Relaxed structures: R-3m Ca2PI(0001) on Fm-3m CaF2(111)

6 cells of Ca2PI(0001) on 8 of CaF2(111), with [1-100] along [10-1]; the film is strained by +3.3% and +3.3% in the plane and −2.5% along its normal. The learned potential PET-MAD placed the film on the substrate, for up to three pairs of terminations. DFT then relaxed up to 6 Å on each side of the interface, with the rest of the substrate held and the rest of the film rigid, and the same atoms of each slab alone.

The interface (84 Ca, 96 F, 18 I and 18 P atoms), relaxed in r2SCAN+rVV10:
216
Lattice="7.6747 0 0 0 13.293 0 0 0 56" pbc="T T F"
F 0.004 0.002 7.432
F 3.842 0.002 7.432
F 1.923 3.325 7.432
F 5.76 3.325 7.432
F 0.004 6.649 7.432
F 3.842 6.649 7.432
F 1.923 9.972 7.432
F 5.76 9.972 7.432
Ca 1.921 1.106 8.241
Ca 5.758 1.106 8.241
Ca 0.002 4.429 8.241
Ca 3.839 4.429 8.241
Ca 1.921 7.753 8.241
Ca 5.758 7.753 8.241
Ca 0.002 11.076 8.241
Ca 3.839 11.076 8.241
F 0.004 2.216 9.031
F 3.842 2.216 9.031
F 1.923 5.539 9.031
F 5.761 5.539 9.031
F 0.004 8.862 9.031
F 3.842 8.862 9.031
F 1.923 12.185 9.031
F 5.761 12.185 9.031
F 1.919 1.107 10.573
F 5.757 1.107 10.573
F 0 4.431 10.573
F 3.838 4.431 10.573
F 1.919 7.754 10.573
F 5.757 7.754 10.573
F 0 11.077 10.573
F 3.838 11.077 10.573
Ca 3.834 2.215 11.357
Ca 7.671 2.215 11.357
Ca 1.915 5.538 11.357
Ca 5.752 5.538 11.357
Ca 3.834 8.861 11.357
Ca 7.671 8.861 11.357
Ca 1.915 12.185 11.357
Ca 5.752 12.185 11.357
F 1.919 3.322 12.146
F 5.756 3.322 12.146
F 0 6.645 12.146
F 3.838 6.645 12.146
F 1.919 9.968 12.146
F 5.756 9.968 12.146
F 0 13.291 12.146
F 3.838 13.291 12.146
F 0 2.216 13.717
F 3.837 2.216 13.717
F 1.919 5.539 13.717
F 5.756 5.539 13.717
F 0 8.862 13.717
F 3.837 8.862 13.717
F 1.919 12.185 13.717
F 5.756 12.185 13.717
Ca 0 0 14.5
Ca 3.837 0 14.5
Ca 1.919 3.323 14.5
Ca 5.756 3.323 14.5
Ca 0 6.647 14.5
Ca 3.837 6.647 14.5
Ca 1.919 9.97 14.5
Ca 5.756 9.97 14.5
F 1.919 1.108 15.284
F 5.756 1.108 15.284
F 0 4.431 15.284
F 3.837 4.431 15.284
F 1.919 7.754 15.284
F 5.756 7.754 15.284
F 0 11.077 15.284
F 3.837 11.077 15.284
F 0 0 16.85
F 3.837 0 16.85
F 1.919 3.323 16.85
F 5.756 3.323 16.85
F 0 6.647 16.85
F 3.837 6.647 16.85
F 1.919 9.97 16.85
F 5.756 9.97 16.85
Ca 1.919 1.108 17.634
Ca 5.756 1.108 17.634
Ca 0 4.431 17.634
Ca 3.837 4.431 17.634
Ca 1.919 7.754 17.634
Ca 5.756 7.754 17.634
Ca 0 11.077 17.634
Ca 3.837 11.077 17.634
F 0 2.216 18.417
F 3.837 2.216 18.417
F 1.919 5.539 18.417
F 5.756 5.539 18.417
F 0 8.862 18.417
F 3.837 8.862 18.417
F 1.919 12.185 18.417
F 5.756 12.185 18.417
F 1.915 1.102 19.975
F 5.76 1.102 19.975
F 0 4.437 19.973
F 3.837 4.437 19.977
F 1.913 7.76 19.979
F 5.762 7.76 19.979
F 0 11.068 19.977
F 3.837 11.072 19.983
Ca 3.837 2.216 20.738
Ca -0.001 2.207 20.752
Ca 1.917 5.545 20.756
Ca 5.757 5.546 20.756
Ca 0 8.86 20.769
Ca 3.837 8.867 20.764
Ca 1.916 12.179 20.764
Ca 5.758 12.18 20.763
F 3.837 0.005 21.526
F 1.91 3.326 21.521
F 5.764 3.328 21.521
F 3.837 6.668 21.529
F 0 13.268 21.547
F 0.002 6.643 21.56
F 1.913 9.965 21.563
F 5.762 9.966 21.56
F 3.839 2.237 23.041
F 7.672 2.164 23.065
F 1.959 5.549 23.078
F 5.717 5.553 23.077
F 7.674 8.843 23.116
F 3.838 8.879 23.103
F 1.944 12.184 23.095
F 5.729 12.187 23.093
Ca 3.837 0.004 23.847
Ca 1.93 3.319 23.828
Ca 5.744 3.316 23.829
Ca 7.673 0.011 23.895
Ca -0.001 6.646 23.891
Ca 3.839 6.647 23.864
Ca 1.916 9.968 23.899
Ca 5.759 9.969 23.895
F 7.671 4.396 24.449
F 1.975 1.138 24.637
F 7.672 11.109 24.586
F 5.699 1.133 24.654
F 3.842 4.415 24.726
F 1.945 7.736 24.692
F 5.73 7.741 24.702
F 3.838 11.078 24.754
I 0.079 0.518 27.397
I 0.086 9.373 27.396
I 0.101 5.02 27.47
Ca 1.351 2.755 29.384
Ca 1.351 7.199 29.403
Ca 1.345 11.606 29.372
Ca 5.471 0.536 29.557
Ca 5.467 4.979 29.579
Ca 5.478 9.396 29.562
P 2.798 0.537 30.706
P 2.803 4.97 30.728
P 2.802 9.406 30.717
P 6.612 2.75 30.935
P 6.612 11.616 30.936
P 6.61 7.192 30.96
Ca 4.013 2.75 32.145
Ca 4.013 11.618 32.141
Ca 0.28 0.536 32.214
Ca 0.279 4.969 32.222
Ca 4.013 7.19 32.156
Ca 0.277 9.407 32.226
I 5.348 0.539 34.413
I 1.51 2.754 34.413
I 5.348 4.97 34.413
I 1.51 7.185 34.413
I 5.348 9.401 34.413
I 1.51 11.617 34.413
Ca 2.791 0.538 36.648
Ca 6.628 2.754 36.648
Ca 2.791 4.969 36.648
Ca 6.628 7.185 36.648
Ca 2.791 9.4 36.648
Ca 6.628 11.616 36.648
P 0.233 0.538 38.01
P 4.07 2.754 38.01
P 0.233 4.969 38.01
P 4.07 7.185 38.01
P 0.233 9.4 38.01
P 4.07 11.616 38.01
Ca 5.35 0.538 39.373
Ca 1.512 2.753 39.373
Ca 5.35 4.969 39.373
Ca 1.512 7.184 39.373
Ca 5.35 9.4 39.373
Ca 1.512 11.615 39.373
I 2.789 0.539 41.607
I 6.627 2.754 41.607
I 2.789 4.97 41.607
I 6.627 7.185 41.607
I 2.789 9.401 41.607
I 6.627 11.617 41.607
Ca 0.172 0.534 43.807
Ca 0.172 4.965 43.807
Ca 0.172 9.396 43.807
Ca 4.144 2.749 43.901
Ca 4.144 7.18 43.901
Ca 4.144 11.611 43.901
P 1.525 2.749 45.08
P 1.525 7.18 45.08
P 1.525 11.611 45.08
P 5.342 0.535 45.327
P 5.342 4.966 45.327
P 5.342 9.397 45.327
Ca 2.657 0.531 46.478
Ca 2.657 4.962 46.478
Ca 2.657 9.393 46.478
Ca 6.815 2.751 46.673
Ca 6.815 7.182 46.673
Ca 6.815 11.613 46.673
I 0.37 0.538 48.659
I 0.37 4.969 48.659
I 0.37 9.4 48.659

The strained slab of R-3m Ca2PI(0001) alone (36 Ca, 18 I and 18 P atoms), relaxed in r2SCAN+rVV10:
72
Lattice="7.6747 0 0 0 13.293 0 0 0 34.56" pbc="T T F"
I 0.071 0.54 6.629
I 0.071 4.972 6.63
I 0.07 9.402 6.63
Ca 1.333 2.756 8.624
Ca 1.333 7.187 8.624
Ca 1.333 11.618 8.624
Ca 5.489 0.54 8.827
Ca 5.489 4.971 8.827
Ca 5.489 9.402 8.827
P 2.801 0.54 9.962
P 2.801 4.971 9.962
P 2.801 9.402 9.962
P 6.618 2.756 10.208
P 6.619 7.186 10.208
P 6.619 11.617 10.208
Ca 4.009 2.755 11.397
Ca 4.009 7.186 11.397
Ca 4.009 11.617 11.397
Ca 0.292 0.54 11.483
Ca 0.292 4.971 11.483
Ca 0.292 9.402 11.483
I 5.356 0.539 13.681
I 1.518 2.755 13.681
I 5.356 4.97 13.681
I 1.518 7.186 13.681
I 5.356 9.401 13.681
I 1.518 11.617 13.681
Ca 2.799 0.539 15.917
Ca 6.636 2.754 15.917
Ca 2.799 4.97 15.917
Ca 6.636 7.185 15.917
Ca 2.799 9.401 15.917
Ca 6.636 11.616 15.917
P 0.24 0.539 17.279
P 4.078 2.754 17.279
P 0.24 4.97 17.279
P 4.078 7.185 17.279
P 0.24 9.401 17.279
P 4.078 11.616 17.279
Ca 5.358 0.538 18.642
Ca 1.52 2.754 18.642
Ca 5.358 4.969 18.642
Ca 1.52 7.185 18.642
Ca 5.358 9.4 18.642
Ca 1.52 11.616 18.642
I 2.797 0.539 20.876
I 6.635 2.755 20.876
I 2.797 4.97 20.876
I 6.635 7.186 20.876
I 2.797 9.401 20.876
I 6.635 11.617 20.876
Ca 0.18 0.535 23.076
Ca 0.18 4.966 23.076
Ca 0.18 9.397 23.076
Ca 4.152 2.749 23.17
Ca 4.152 7.18 23.17
Ca 4.152 11.611 23.17
P 1.533 2.749 24.349
P 1.533 7.18 24.349
P 1.533 11.611 24.349
P 5.349 0.535 24.596
P 5.349 4.966 24.596
P 5.349 9.397 24.596
Ca 2.665 0.531 25.747
Ca 2.665 4.962 25.747
Ca 2.665 9.393 25.747
Ca 6.822 2.751 25.942
Ca 6.822 7.182 25.942
Ca 6.822 11.613 25.942
I 0.378 0.538 27.928
I 0.378 4.969 27.928
I 0.378 9.4 27.928
